Relaxed structures from a DFT study of these cases:
- the reaction ZrI3* + F* + HI(g) → ZrI4* + HF(g) at a top Zr atom (originally bonded to already come out onto the surface, 6.4 Å from its site, and has 6 F) on fluorinated monoclinic ZrO2(-111), with 18.0 F per nm²
- the reaction ZrI4* → Zr vacancy + ZrI4(g) at a top Zr atom (originally bonded to already come out onto the surface, 6.4 Å from its site, and has 6 F) on fluorinated monoclinic ZrO2(-111), with 18.0 F per nm²
- the reaction Zr* + 4 F* → Zr vacancy + ZrF4(g) at a top Zr atom (originally bonded to already come out onto the surface, 6.4 Å from its site, and has 6 F) on fluorinated monoclinic ZrO2(-111), with 18.0 F per nm²
- the reaction Zr* + 4 F* + 4 HI(g) → Zr vacancy + ZrI4(g) + 4 HF(g) at a top Zr atom (originally bonded to already come out onto the surface, 6.4 Å from its site, and has 6 F) on fluorinated monoclinic ZrO2(-111), with 18.0 F per nm²
- a top Zr atom (originally bonded to already come out onto the surface, 6.4 Å from its site, and has 6 F) carrying 3 I (the surface has 3 F fewer) on fluorinated monoclinic ZrO2(-111), with 18.0 F per nm²
- a top Zr atom (originally bonded to already come out onto the surface, 6.4 Å from its site, and has 6 F) carrying 4 I (the surface has 4 F fewer) on fluorinated monoclinic ZrO2(-111), with 18.0 F per nm²

They can include metastable forms and reference structures, such as a clean host or a free molecule. Learned potentials proposed many of the starting structures, and made any amorphous part.

A slab (F44I4O48Zr36), relaxed in r2SCAN+rVV10 with the first 48 atoms held:
132
Lattice="11.9703 0 0 -4.9808 11.1149 0 0 0 30" pbc="T T F"
F 9.416 1.998 6.005
F 3.769 5.708 6.004
F -1.879 9.416 6
F 6.556 1.361 6.582
F 0.907 5.067 6.582
F 7.224 8.771 6.582
F 2.499 2.951 6.812
F 8.819 6.657 6.812
F 3.168 10.36 6.813
F -0.054 2.424 6.918
F 6.268 6.127 6.92
F 0.618 9.832 6.919
F 1.662 0.015 7.116
F 7.983 3.722 7.116
F 2.332 7.427 7.116
F 10.669 0.321 7.457
F 5.018 4.027 7.457
F -0.633 7.733 7.457
Zr 9.733 2.516 7.792
Zr 4.082 6.221 7.793
Zr -1.568 9.925 7.79
O 4.276 0.652 7.855
O -1.375 4.358 7.854
O 4.945 8.062 7.856
Zr 6.382 0.217 8.083
Zr 0.73 3.923 8.081
Zr 7.05 7.628 8.082
Zr 3.832 2.529 8.253
Zr -1.818 6.235 8.253
Zr 4.502 9.94 8.254
F 8.421 0.907 8.529
F 2.77 4.612 8.528
F -2.88 8.319 8.529
Zr 0.496 0.382 8.725
Zr 6.815 4.087 8.724
Zr 1.165 7.793 8.724
F 1.828 2.098 8.913
F 8.149 5.802 8.914
F 2.499 9.507 8.915
O 5.924 2.207 8.965
O 0.273 5.912 8.964
O 6.593 9.617 8.966
O -0.662 2.122 9.224
O 5.658 5.827 9.225
O 0.008 9.533 9.225
O 8.57 3.279 9.473
O 2.92 6.984 9.473
O -2.73 10.69 9.473
O 3.831 2.974 10.195
O -1.807 6.622 10.201
O 4.538 10.386 10.196
O 6.631 0.242 10.501
O 0.96 3.903 10.505
O 7.357 7.663 10.529
O 0.242 0.288 10.827
O 6.541 4.006 10.826
O 0.893 7.714 10.834
Zr 5.513 2.028 11.112
Zr -0.081 5.703 11.124
O 4.924 7.879 11.223
Zr 6.229 9.432 11.161
O 4.23 0.468 11.325
Zr 6.047 6.082 11.345
Zr -0.333 2.298 11.356
Zr 0.395 9.767 11.352
O 9.658 1.74 11.521
Zr 8.587 3.559 11.543
O -1.37 4.111 11.523
Zr 2.969 7.247 11.518
O 4.112 5.433 11.599
O -1.578 9.168 11.57
Zr -2.699 10.964 11.555
Zr 8.409 0.151 11.703
Zr -2.856 7.59 11.743
Zr 2.744 3.896 11.757
O 8.139 5.605 12.032
O 2.498 9.321 12.018
O 1.717 1.974 12.114
O 7.272 1.985 12.314
O 1.702 5.67 12.265
O -3.964 9.413 12.402
O -1.131 6.638 12.634
O 4.384 2.9 12.679
O 5.2 10.376 12.701
O 6.189 6.626 13.354
O 0.531 10.118 13.381
O -0.458 1.646 13.475
O 3.384 7.476 13.579
O 2.608 0.066 13.728
F 6.268 4.09 13.712
O 8.106 0.138 13.844
O 8.646 3.677 13.766
O -3.153 7.383 13.866
F 0.92 7.568 13.93
O 2.368 3.721 13.972
Zr 7.834 5.575 14.142
Zr 2.305 9.226 14.14
Zr 1.441 1.792 14.207
F 5.569 1.349 14.29
F 0.123 5.078 14.26
Zr 10.302 0.158 14.538
Zr 7.603 2.128 14.484
Zr 4.463 3.437 14.59
Zr -1.072 6.879 14.611
F 6.46 8.87 14.643
Zr 2.027 5.783 14.825
Zr -3.4 9.296 14.766
O 4.153 5.362 14.893
O -1.343 8.845 14.852
Zr 4.999 7.277 15.02
F -4.546 11.068 14.984
F 4.177 9.413 15.113
Zr -0.607 10.792 15.097
F 3.351 1.874 15.406
F -2.423 5.582 15.432
O 9.211 1.565 15.534
F 6.666 5.96 15.727
F 1.131 9.654 15.734
F 6.211 3.023 15.829
F 2.755 7.5 15.825
F 0.32 6.636 16.072
F -2.416 10.587 16.165
F -3.648 8.26 16.345
F 2.234 4.885 16.484
F 5.6 10.862 16.574
F 4.965 0.477 16.723
I 0.293 2.668 16.721
F 5.177 7.637 16.866
Zr 9.711 1.304 17.747
I 8.556 3.774 18.111
I 2.674 10.79 18.371
I 11.159 0.997 20.022

A slab (F44I4O48Zr36), relaxed in r2SCAN+rVV10 with the first 48 atoms held:
132
Lattice="11.9703 0 0 -4.9808 11.1149 0 0 0 30" pbc="T T F"
F 9.416 1.998 6.005
F 3.769 5.708 6.004
F -1.879 9.416 6
F 6.556 1.361 6.582
F 0.907 5.067 6.582
F 7.224 8.771 6.582
F 2.499 2.951 6.812
F 8.819 6.657 6.812
F 3.168 10.36 6.813
F -0.054 2.424 6.918
F 6.268 6.127 6.92
F 0.618 9.832 6.919
F 1.662 0.015 7.116
F 7.983 3.722 7.116
F 2.332 7.427 7.116
F 10.669 0.321 7.457
F 5.018 4.027 7.457
F -0.633 7.733 7.457
Zr 9.733 2.516 7.792
Zr 4.082 6.221 7.793
Zr -1.568 9.925 7.79
O 4.276 0.652 7.855
O -1.375 4.358 7.854
O 4.945 8.062 7.856
Zr 6.382 0.217 8.083
Zr 0.73 3.923 8.081
Zr 7.05 7.628 8.082
Zr 3.832 2.529 8.253
Zr -1.818 6.235 8.253
Zr 4.502 9.94 8.254
F 8.421 0.907 8.529
F 2.77 4.612 8.528
F -2.88 8.319 8.529
Zr 0.496 0.382 8.725
Zr 6.815 4.087 8.724
Zr 1.165 7.793 8.724
F 1.828 2.098 8.913
F 8.149 5.802 8.914
F 2.499 9.507 8.915
O 5.924 2.207 8.965
O 0.273 5.912 8.964
O 6.593 9.617 8.966
O -0.662 2.122 9.224
O 5.658 5.827 9.225
O 0.008 9.533 9.225
O 8.57 3.279 9.473
O 2.92 6.984 9.473
O -2.73 10.69 9.473
O 3.826 2.971 10.194
O -1.802 6.617 10.201
O 4.54 10.386 10.203
O 6.635 0.231 10.497
O 0.954 3.913 10.512
O 7.361 7.678 10.54
O 0.245 0.286 10.829
O 6.528 3.995 10.824
O 0.9 7.72 10.842
Zr 5.509 2.027 11.11
Zr -0.098 5.716 11.158
O 4.923 7.884 11.226
Zr 6.23 9.439 11.171
O 4.229 0.471 11.325
Zr -0.336 2.309 11.346
Zr 6.045 6.088 11.342
Zr 0.405 9.766 11.355
O 9.657 1.729 11.528
Zr 8.577 3.548 11.536
O -1.381 4.107 11.516
Zr 2.971 7.243 11.521
O -1.574 9.181 11.539
Zr -2.694 10.97 11.545
O 4.107 5.431 11.593
Zr 8.409 0.14 11.714
Zr -2.831 7.584 11.734
Zr 2.736 3.9 11.753
O 8.118 5.593 12
O 2.545 9.307 12.037
O 1.703 1.98 12.105
O 7.26 1.96 12.313
O 1.692 5.67 12.289
O -3.949 9.422 12.45
O 4.364 2.9 12.68
O -1.142 6.628 12.668
O 5.247 10.395 12.72
O 0.645 10.216 13.347
O 6.165 6.638 13.354
O -0.471 1.719 13.495
O 3.372 7.423 13.595
O 2.6 0.11 13.721
O 8.619 3.659 13.72
F 6.246 4.091 13.705
O -3.196 7.36 13.793
O 8.151 0.154 13.885
F 0.909 7.608 13.924
O 2.35 3.731 13.976
Zr 7.831 5.567 14.109
Zr 1.44 1.815 14.201
Zr 2.346 9.218 14.164
F 5.548 1.392 14.292
F 0.105 5.154 14.355
Zr 10.292 0.276 14.528
Zr 7.582 2.146 14.478
O -1.3 8.956 14.471
Zr 4.445 3.444 14.593
Zr -1.145 6.954 14.709
Zr -3.329 9.274 14.685
Zr 2.01 5.849 14.786
O 4.129 5.356 14.934
F -4.579 10.988 14.874
F 4.337 9.362 15.001
Zr -0.593 10.818 15.017
Zr 5.016 7.238 15.059
F 6.717 8.595 15.075
F -2.41 5.445 15.305
F 3.336 1.878 15.413
O 9.203 1.675 15.548
F 6.685 5.909 15.724
F 1.083 9.636 15.699
F 6.215 3.041 15.837
F 2.721 7.601 15.806
F 0.252 6.811 16.122
F -2.742 7.862 16.109
F -2.412 10.467 16.134
F 2.13 5.002 16.478
F 5.574 10.921 16.533
F 4.909 0.435 16.701
I 0.359 2.606 16.759
F 5.069 7.452 16.937
Zr 9.699 1.382 17.739
I 8.616 3.854 18.194
I 2.635 10.862 18.258
I 11.116 0.933 20.014

A slab (F44I4O48Zr36), relaxed in r2SCAN+rVV10 with the first 48 atoms held:
132
Lattice="11.9703 0 0 -4.9808 11.1149 0 0 0 30" pbc="T T F"
F 9.416 1.998 6.005
F 3.769 5.708 6.004
F -1.879 9.416 6
F 6.556 1.361 6.582
F 0.907 5.067 6.582
F 7.224 8.771 6.582
F 2.499 2.951 6.812
F 8.819 6.657 6.812
F 3.168 10.36 6.813
F -0.054 2.424 6.918
F 6.268 6.127 6.92
F 0.618 9.832 6.919
F 1.662 0.015 7.116
F 7.983 3.722 7.116
F 2.332 7.427 7.116
F 10.669 0.321 7.457
F 5.018 4.027 7.457
F -0.633 7.733 7.457
Zr 9.733 2.516 7.792
Zr 4.082 6.221 7.793
Zr -1.568 9.925 7.79
O 4.276 0.652 7.855
O -1.375 4.358 7.854
O 4.945 8.062 7.856
Zr 6.382 0.217 8.083
Zr 0.73 3.923 8.081
Zr 7.05 7.628 8.082
Zr 3.832 2.529 8.253
Zr -1.818 6.235 8.253
Zr 4.502 9.94 8.254
F 8.421 0.907 8.529
F 2.77 4.612 8.528
F -2.88 8.319 8.529
Zr 0.496 0.382 8.725
Zr 6.815 4.087 8.724
Zr 1.165 7.793 8.724
F 1.828 2.098 8.913
F 8.149 5.802 8.914
F 2.499 9.507 8.915
O 5.924 2.207 8.965
O 0.273 5.912 8.964
O 6.593 9.617 8.966
O -0.662 2.122 9.224
O 5.658 5.827 9.225
O 0.008 9.533 9.225
O 8.57 3.279 9.473
O 2.92 6.984 9.473
O -2.73 10.69 9.473
O 3.845 2.993 10.188
O -1.805 6.631 10.199
O 4.537 10.4 10.196
O 6.647 0.239 10.496
O 0.956 3.908 10.502
O 7.355 7.664 10.525
O 0.244 0.29 10.825
O 6.545 3.996 10.81
O 0.896 7.726 10.835
Zr 5.538 2.021 11.105
Zr -0.091 5.706 11.124
Zr 6.231 9.418 11.145
O 4.909 7.876 11.189
O 4.236 0.464 11.278
Zr -0.33 2.303 11.354
Zr 6.032 6.07 11.377
Zr 0.396 9.776 11.355
O -1.379 4.113 11.53
Zr 2.961 7.265 11.515
Zr -2.689 10.968 11.534
O 9.66 1.75 11.561
Zr 8.565 3.561 11.567
O 4.103 5.438 11.626
O -1.571 9.172 11.584
Zr 8.412 0.16 11.716
Zr 2.742 3.897 11.728
Zr -2.864 7.59 11.738
O 8.127 5.626 12.025
O 2.496 9.34 12.042
O 1.754 1.981 12.073
O 7.257 1.964 12.35
O 1.691 5.679 12.261
O -3.961 9.427 12.408
O -1.136 6.632 12.632
O 4.373 2.824 12.668
O 5.213 10.368 12.679
O 6.209 6.836 13.341
F 6.107 4.409 13.364
O 0.556 10.206 13.389
O -0.369 1.663 13.455
O 3.357 7.491 13.582
O 2.638 0.095 13.705
O 8.519 3.719 13.763
O 8.18 0.146 13.898
O 2.403 3.758 13.945
O -3.158 7.389 13.854
F 0.889 7.604 13.904
Zr 7.763 5.608 14.138
Zr 1.518 1.814 14.163
Zr 2.283 9.249 14.166
F 0.119 5.081 14.295
Zr 10.379 0.113 14.505
F 5.669 1.415 14.529
Zr 4.538 3.518 14.498
Zr 7.743 2.065 14.605
Zr -1.103 6.886 14.606
F 6.425 9.025 14.697
Zr -3.409 9.308 14.729
Zr 2.027 5.833 14.78
O -1.349 8.872 14.808
O 4.15 5.421 14.894
F 0.48 0.016 14.981
Zr 4.985 7.338 15.015
F 4.155 9.428 15.137
Zr -0.636 10.809 15.104
O 9.572 1.769 15.368
F 3.452 1.923 15.35
F -2.468 5.57 15.392
F 6.409 3.475 15.566
F 6.64 6.087 15.728
F 2.689 7.573 15.805
F 1.099 9.693 15.756
F 0.275 6.698 16.063
F -2.483 10.575 16.125
F -3.651 8.237 16.293
F 2.2 4.994 16.469
F 5.588 10.945 16.573
F 4.666 0.296 16.884
I 0.735 2.518 16.925
F 5.121 7.694 16.87
I 7.344 0.937 17.495
Zr 10.031 1.672 17.57
I 9.415 4.219 18.359
I 10.643 0.497 19.925

A slab (F44I4O48Zr36), relaxed in r2SCAN+rVV10 with the first 48 atoms held:
132
Lattice="11.9703 0 0 -4.9808 11.1149 0 0 0 30" pbc="T T F"
F 9.416 1.998 6.005
F 3.769 5.708 6.004
F -1.879 9.416 6
F 6.556 1.361 6.582
F 0.907 5.067 6.582
F 7.224 8.771 6.582
F 2.499 2.951 6.812
F 8.819 6.657 6.812
F 3.168 10.36 6.813
F -0.054 2.424 6.918
F 6.268 6.127 6.92
F 0.618 9.832 6.919
F 1.662 0.015 7.116
F 7.983 3.722 7.116
F 2.332 7.427 7.116
F 10.669 0.321 7.457
F 5.018 4.027 7.457
F -0.633 7.733 7.457
Zr 9.733 2.516 7.792
Zr 4.082 6.221 7.793
Zr -1.568 9.925 7.79
O 4.276 0.652 7.855
O -1.375 4.358 7.854
O 4.945 8.062 7.856
Zr 6.382 0.217 8.083
Zr 0.73 3.923 8.081
Zr 7.05 7.628 8.082
Zr 3.832 2.529 8.253
Zr -1.818 6.235 8.253
Zr 4.502 9.94 8.254
F 8.421 0.907 8.529
F 2.77 4.612 8.528
F -2.88 8.319 8.529
Zr 0.496 0.382 8.725
Zr 6.815 4.087 8.724
Zr 1.165 7.793 8.724
F 1.828 2.098 8.913
F 8.149 5.802 8.914
F 2.499 9.507 8.915
O 5.924 2.207 8.965
O 0.273 5.912 8.964
O 6.593 9.617 8.966
O -0.662 2.122 9.224
O 5.658 5.827 9.225
O 0.008 9.533 9.225
O 8.57 3.279 9.473
O 2.92 6.984 9.473
O -2.73 10.69 9.473
O 3.853 2.963 10.215
O -1.788 6.684 10.192
O 4.512 10.361 10.203
O 6.653 0.223 10.5
O 7.322 7.656 10.508
O 1.011 3.95 10.551
O 0.233 0.301 10.845
O 6.549 3.992 10.844
O 0.9 7.708 10.839
Zr 5.554 2.02 11.14
Zr 6.235 9.434 11.133
Zr -0.114 5.734 11.161
O 4.259 0.469 11.345
Zr -0.278 2.368 11.341
O -1.417 4.164 11.315
Zr 6.048 6.068 11.316
O 4.932 7.874 11.347
Zr 0.401 9.769 11.328
Zr 8.608 3.541 11.543
O 4.063 5.442 11.517
Zr 2.962 7.248 11.529
Zr -2.688 10.954 11.543
O 9.695 1.735 11.575
O -1.549 9.161 11.582
Zr 8.423 0.142 11.757
Zr 2.797 3.885 11.77
Zr -2.85 7.585 11.755
O 1.858 1.907 12.032
O 8.116 5.638 12.012
O 2.443 9.302 12.094
O -3.965 9.377 12.346
O 7.278 1.906 12.361
O 1.683 5.684 12.37
O -1.201 6.609 12.686
O 5.158 10.369 12.678
O 4.563 2.985 12.77
O -0.219 2.579 13.352
O 5.999 6.166 13.386
O 0.462 10.153 13.416
O 2.607 0.023 13.697
O 8.617 3.714 13.671
O 3.326 7.443 13.657
O -3.274 7.411 13.887
F 0.204 0.091 14.015
O 2.406 3.723 13.967
F 0.735 7.603 14.005
O 3.07 11.072 13.976
Zr 1.377 1.906 14.108
Zr 7.785 5.523 14.116
Zr 2.18 9.181 14.236
F 6.294 8.61 14.276
F -0.002 5.218 14.497
Zr 7.876 2.016 14.589
Zr 5.2 10.838 14.641
F 5.635 1.441 14.701
Zr 4.412 3.41 14.741
Zr 1.969 5.813 14.68
Zr -1.269 6.953 14.741
Zr -3.654 9.374 14.744
F 6.447 3.844 14.782
O -1.56 8.982 14.922
Zr -0.718 10.796 14.944
O 9.741 1.524 15.034
O 4.034 5.334 15.026
Zr 4.952 7.136 15.084
F 3.282 1.75 15.337
F 4.068 9.247 15.406
F 9.407 5.548 15.496
F 6.741 6.204 15.762
F 2.38 7.537 15.817
F 1.081 9.893 15.804
F 6.543 10.205 16.046
F -2.864 10.857 16.129
F 8.26 8.264 16.29
F 1.797 5.001 16.383
F -0.247 7 16.365
F 7.498 2.097 16.456
I 0.395 2.256 16.942
F 4.399 0.192 16.983
F 4.866 7.336 16.96
I 4.581 3.297 17.722
Zr 2.722 0.948 18.018
I -2.456 9.615 19.176
I 2.213 2.158 20.413

A slab (F44I4O48Zr36), relaxed in r2SCAN+rVV10 with the first 48 atoms held:
132
Lattice="11.9703 0 0 -4.9808 11.1149 0 0 0 30" pbc="T T F"
F 9.416 1.998 6.005
F 3.769 5.708 6.004
F -1.879 9.416 6
F 6.556 1.361 6.582
F 0.907 5.067 6.582
F 7.224 8.771 6.582
F 2.499 2.951 6.812
F 8.819 6.657 6.812
F 3.168 10.36 6.813
F -0.054 2.424 6.918
F 6.268 6.127 6.92
F 0.618 9.832 6.919
F 1.662 0.015 7.116
F 7.983 3.722 7.116
F 2.332 7.427 7.116
F 10.669 0.321 7.457
F 5.018 4.027 7.457
F -0.633 7.733 7.457
Zr 9.733 2.516 7.792
Zr 4.082 6.221 7.793
Zr -1.568 9.925 7.79
O 4.276 0.652 7.855
O -1.375 4.358 7.854
O 4.945 8.062 7.856
Zr 6.382 0.217 8.083
Zr 0.73 3.923 8.081
Zr 7.05 7.628 8.082
Zr 3.832 2.529 8.253
Zr -1.818 6.235 8.253
Zr 4.502 9.94 8.254
F 8.421 0.907 8.529
F 2.77 4.612 8.528
F -2.88 8.319 8.529
Zr 0.496 0.382 8.725
Zr 6.815 4.087 8.724
Zr 1.165 7.793 8.724
F 1.828 2.098 8.913
F 8.149 5.802 8.914
F 2.499 9.507 8.915
O 5.924 2.207 8.965
O 0.273 5.912 8.964
O 6.593 9.617 8.966
O -0.662 2.122 9.224
O 5.658 5.827 9.225
O 0.008 9.533 9.225
O 8.57 3.279 9.473
O 2.92 6.984 9.473
O -2.73 10.69 9.473
O 3.847 2.954 10.202
O -1.813 6.653 10.213
O 4.527 10.389 10.201
O 6.677 0.236 10.542
O 1.004 3.951 10.534
O 7.342 7.632 10.582
O 0.224 0.3 10.831
O 6.554 4.003 10.823
O 0.899 7.708 10.84
Zr 5.554 2.016 11.133
Zr -0.132 5.749 11.162
Zr 6.235 9.437 11.166
O 4.247 0.466 11.276
Zr -0.26 2.358 11.283
O -1.406 4.146 11.322
O 4.914 7.871 11.274
Zr 0.388 9.782 11.346
Zr 6.039 6.069 11.365
Zr 8.617 3.546 11.486
Zr 2.976 7.265 11.503
O 9.752 1.746 11.612
O 4.059 5.444 11.581
O -1.567 9.147 11.582
Zr -2.691 10.975 11.562
Zr 8.473 0.142 11.783
Zr 2.798 3.831 11.78
Zr -2.837 7.572 11.827
O 1.741 1.918 12.078
O 8.09 5.562 12.111
O 2.462 9.306 12.067
O 7.35 1.991 12.343
O 1.668 5.685 12.367
O -3.965 9.402 12.378
O 4.545 2.948 12.681
O -1.161 6.559 12.733
O 5.159 10.294 12.698
F -0.215 2.741 13.362
O 6.016 6.401 13.424
O 0.465 10.158 13.392
O 2.705 0.075 13.651
F 8.843 3.712 13.683
O 3.264 7.417 13.66
O 2.457 3.746 13.924
O -3.26 7.43 13.931
O 8.075 -0.001 13.961
F 0.761 7.589 14.13
Zr 7.699 5.547 14.205
Zr 2.138 9.238 14.166
O 0.189 0.134 14.348
Zr 1.417 1.757 14.301
Zr 2.107 5.762 14.452
Zr 7.535 2.008 14.569
O 6.56 3.845 14.561
F 6.238 8.812 14.622
O 5.656 1.41 14.672
F 9.733 1.698 14.744
Zr 4.573 3.35 14.702
Zr -3.544 9.482 14.667
Zr -1.254 7.003 14.837
O -1.484 9.001 14.847
Zr 5.232 10.85 14.751
F 0.183 5.294 14.87
O 4.059 5.307 15.104
Zr -0.679 10.911 15.095
Zr 4.879 7.168 15.236
F 3.27 1.833 15.352
F 3.925 9.2 15.361
F 9.39 5.514 15.46
F 6.708 6.278 15.838
F 1.066 9.813 15.804
F 0.735 2.541 15.891
F 2.467 7.106 15.945
F -2.682 10.865 16.028
F -3.827 8.557 16.311
F -0.53 7.112 16.592
F 5.7 10.669 16.584
F 4.887 3.139 16.742
F 4.652 0.459 17.019
F 4.889 7.474 17.086
I 7.901 1.695 17.346
Zr 4.922 1.962 18.564
I 2.275 2.209 19.01
I 5.906 4.171 19.811
I 0.69 11.106 20.271

A slab (F44I4O48Zr36), relaxed in r2SCAN+rVV10 with the first 48 atoms held:
132
Lattice="11.9703 0 0 -4.9808 11.1149 0 0 0 30" pbc="T T F"
F 9.416 1.998 6.005
F 3.769 5.708 6.004
F -1.879 9.416 6
F 6.556 1.361 6.582
F 0.907 5.067 6.582
F 7.224 8.771 6.582
F 2.499 2.951 6.812
F 8.819 6.657 6.812
F 3.168 10.36 6.813
F -0.054 2.424 6.918
F 6.268 6.127 6.92
F 0.618 9.832 6.919
F 1.662 0.015 7.116
F 7.983 3.722 7.116
F 2.332 7.427 7.116
F 10.669 0.321 7.457
F 5.018 4.027 7.457
F -0.633 7.733 7.457
Zr 9.733 2.516 7.792
Zr 4.082 6.221 7.793
Zr -1.568 9.925 7.79
O 4.276 0.652 7.855
O -1.375 4.358 7.854
O 4.945 8.062 7.856
Zr 6.382 0.217 8.083
Zr 0.73 3.923 8.081
Zr 7.05 7.628 8.082
Zr 3.832 2.529 8.253
Zr -1.818 6.235 8.253
Zr 4.502 9.94 8.254
F 8.421 0.907 8.529
F 2.77 4.612 8.528
F -2.88 8.319 8.529
Zr 0.496 0.382 8.725
Zr 6.815 4.087 8.724
Zr 1.165 7.793 8.724
F 1.828 2.098 8.913
F 8.149 5.802 8.914
F 2.499 9.507 8.915
O 5.924 2.207 8.965
O 0.273 5.912 8.964
O 6.593 9.617 8.966
O -0.662 2.122 9.224
O 5.658 5.827 9.225
O 0.008 9.533 9.225
O 8.57 3.279 9.473
O 2.92 6.984 9.473
O -2.73 10.69 9.473
O 3.838 2.934 10.214
O -1.807 6.652 10.202
O 4.523 10.404 10.199
O 1.01 3.934 10.549
O 6.662 0.235 10.553
O 7.337 7.63 10.551
O 0.235 0.315 10.819
O 6.553 4.002 10.824
O 0.9 7.704 10.846
Zr 5.55 2.029 11.16
Zr -0.107 5.738 11.169
Zr 6.203 9.44 11.152
Zr -0.262 2.361 11.28
O -1.401 4.152 11.338
Zr 6.04 6.072 11.347
O 4.914 7.868 11.26
O 4.25 0.459 11.357
Zr 0.415 9.772 11.352
Zr 8.614 3.538 11.486
Zr 2.97 7.25 11.521
Zr -2.68 10.963 11.521
O 9.757 1.752 11.607
O 4.074 5.435 11.553
O -1.572 9.155 11.582
Zr 8.468 0.148 11.808
Zr 2.827 3.849 11.821
Zr -2.847 7.565 11.779
O 1.763 1.885 12.109
O 8.096 5.564 12.101
O 2.497 9.308 12.055
O 7.349 1.994 12.342
O -3.977 9.417 12.322
O 1.681 5.665 12.378
O 4.543 2.945 12.719
O -1.186 6.609 12.687
O 5.179 10.311 12.7
F -0.214 2.724 13.375
O 6.03 6.424 13.401
O 0.51 10.078 13.39
O 3.292 7.42 13.621
F 8.816 3.716 13.691
O 2.631 0.006 13.779
O -3.293 7.45 13.917
O 8.093 0.011 13.983
O 2.445 3.713 13.959
F 0.778 7.573 14.09
Zr 1.45 1.777 14.237
Zr 7.674 5.54 14.19
Zr 2.207 9.187 14.184
O 0.207 0.188 14.4
F 0.046 5.23 14.543
Zr -3.536 9.469 14.525
Zr 7.565 2.027 14.644
O 6.541 3.874 14.648
Zr 2.05 5.749 14.578
O 5.649 1.435 14.749
F 9.755 1.734 14.741
F 6.304 8.838 14.663
Zr 4.556 3.35 14.809
Zr -1.244 6.989 14.762
Zr 5.254 10.897 14.778
O -1.539 8.987 14.895
O 4.08 5.347 14.985
Zr -0.565 10.89 15.056
Zr 4.885 7.183 15.194
F 4.019 9.22 15.331
F 3.241 1.704 15.363
F 9.376 5.558 15.43
F 6.791 6.421 15.809
F 2.525 7.349 15.846
F 1.198 9.891 15.809
F 0.886 2.516 16.016
F 1.768 4.88 16.43
F -0.321 6.983 16.437
F -3.802 9.542 16.398
F 7.816 1.788 16.503
F 5.496 10.861 16.651
F -1.019 10.83 16.888
F 4.866 7.378 17.063
I 4.566 3.388 17.665
Zr 1.202 3.559 18.006
I -1.494 3.781 18.06
I 1.534 1.106 19.083
I 1.821 5.305 19.963

A slab (F44I4O48Zr36), relaxed in r2SCAN+rVV10 with the first 48 atoms held:
132
Lattice="11.9703 0 0 -4.9808 11.1149 0 0 0 30" pbc="T T F"
F 9.416 1.998 6.005
F 3.769 5.708 6.004
F -1.879 9.416 6
F 6.556 1.361 6.582
F 0.907 5.067 6.582
F 7.224 8.771 6.582
F 2.499 2.951 6.812
F 8.819 6.657 6.812
F 3.168 10.36 6.813
F -0.054 2.424 6.918
F 6.268 6.127 6.92
F 0.618 9.832 6.919
F 1.662 0.015 7.116
F 7.983 3.722 7.116
F 2.332 7.427 7.116
F 10.669 0.321 7.457
F 5.018 4.027 7.457
F -0.633 7.733 7.457
Zr 9.733 2.516 7.792
Zr 4.082 6.221 7.793
Zr -1.568 9.925 7.79
O 4.276 0.652 7.855
O -1.375 4.358 7.854
O 4.945 8.062 7.856
Zr 6.382 0.217 8.083
Zr 0.73 3.923 8.081
Zr 7.05 7.628 8.082
Zr 3.832 2.529 8.253
Zr -1.818 6.235 8.253
Zr 4.502 9.94 8.254
F 8.421 0.907 8.529
F 2.77 4.612 8.528
F -2.88 8.319 8.529
Zr 0.496 0.382 8.725
Zr 6.815 4.087 8.724
Zr 1.165 7.793 8.724
F 1.828 2.098 8.913
F 8.149 5.802 8.914
F 2.499 9.507 8.915
O 5.924 2.207 8.965
O 0.273 5.912 8.964
O 6.593 9.617 8.966
O -0.662 2.122 9.224
O 5.658 5.827 9.225
O 0.008 9.533 9.225
O 8.57 3.279 9.473
O 2.92 6.984 9.473
O -2.73 10.69 9.473
O 3.832 2.946 10.204
O -1.825 6.64 10.207
O 4.529 10.39 10.205
O 6.662 0.237 10.521
O 0.969 3.881 10.501
O 7.361 7.642 10.566
O 0.24 0.301 10.835
O 6.56 4 10.814
O 0.874 7.723 10.832
Zr 5.556 2.01 11.095
Zr -0.086 5.719 11.131
Zr 6.223 9.425 11.147
O 4.245 0.47 11.321
Zr -0.276 2.343 11.291
Zr 6.029 6.064 11.339
O 4.943 7.863 11.253
O -1.4 4.137 11.401
Zr 0.392 9.771 11.37
Zr 8.614 3.526 11.486
Zr 2.949 7.233 11.538
O 9.727 1.736 11.575
O 4.097 5.429 11.551
O -1.588 9.149 11.588
Zr -2.681 10.969 11.555
Zr 8.435 0.142 11.778
Zr 2.765 3.904 11.8
Zr -2.858 7.574 11.796
O 2.457 9.32 12.024
O 1.753 1.901 12.149
O 8.078 5.558 12.132
O 1.695 5.668 12.147
O 7.329 1.981 12.334
O -3.978 9.409 12.411
O 4.571 2.991 12.644
O -1.179 6.608 12.685
O 5.184 10.336 12.698
F -0.272 2.534 13.4
O 5.958 6.299 13.439
O 0.474 10.11 13.414
O 3.469 7.566 13.577
O 2.687 0.016 13.707
F 8.835 3.666 13.71
O 2.485 3.706 13.939
O -3.257 7.421 13.935
F 0.827 7.572 14.044
O 3.109 11.097 13.965
Zr 2.183 9.156 14.144
Zr 7.719 5.517 14.208
Zr 1.463 1.725 14.271
F 0.141 5.08 14.295
O 0.201 0.114 14.473
Zr 7.57 1.977 14.645
Zr 4.598 3.252 14.574
O 6.563 3.822 14.624
F 6.244 8.803 14.597
Zr -3.516 9.448 14.642
O 5.627 1.405 14.745
Zr -1.1 6.905 14.66
Zr 5.224 10.766 14.698
F 9.742 1.619 14.815
O -1.47 8.859 15.015
Zr 4.749 6.995 15.079
Zr -0.628 10.825 15.22
O 4.055 5.109 15.337
F -2.466 5.515 15.395
F 3.938 9.2 15.414
F 3.279 1.852 15.478
Zr 1.824 5.099 15.541
F 0.915 3.008 15.759
F 6.698 6.268 15.774
F 1.157 9.705 15.813
F 2.636 7.034 15.87
F -2.719 10.775 16.053
F 0.163 6.385 16.25
F 7.901 8.582 16.431
F 7.77 1.951 16.527
F 4.611 0.14 17.045
F 5.222 7.697 16.975
F 2.11 4.604 17.319
I 5.664 11.007 17.543
Zr 6.848 8.234 18.369
I 7.906 5.733 18.709
I -3.124 9.655 19.54
I 5.025 8.19 20.373
